Relaxed crystal structures

Ba3Er2O5Te (P4/mmm), relaxed in r2SCAN:
{"group": "P4/mmm", "cell": {"a": 4.4, "c": 11.764}, "sites": [["Ba", "1a", 0, 0, 0], ["Ba", "2g", 0, 0, 0.3357], ["Er", "2h", 0.5, 0.5, 0.1775], ["O", "1c", 0.5, 0.5, 0], ["O", "4i", 0, 0.5, 0.1987], ["Te", "1d", 0.5, 0.5, 0.5]]}

BaPbHf2O6 (Amm2), relaxed in r2SCAN:
{"group": "Amm2", "cell": {"a": 8.31, "b": 5.87, "c": 5.922}, "sites": [["Ba", "2a", 0, 0, 0.015], ["Pb", "2b", 0.5, 0, 0.0771], ["Hf", "4c", 0.2506, 0, 0.5162], ["O", "2a", 0, 0, 0.5072], ["O", "2b", 0.5, 0, 0.4814], ["O", "8f", 0.2495, 0.2423, 0.2488]]}
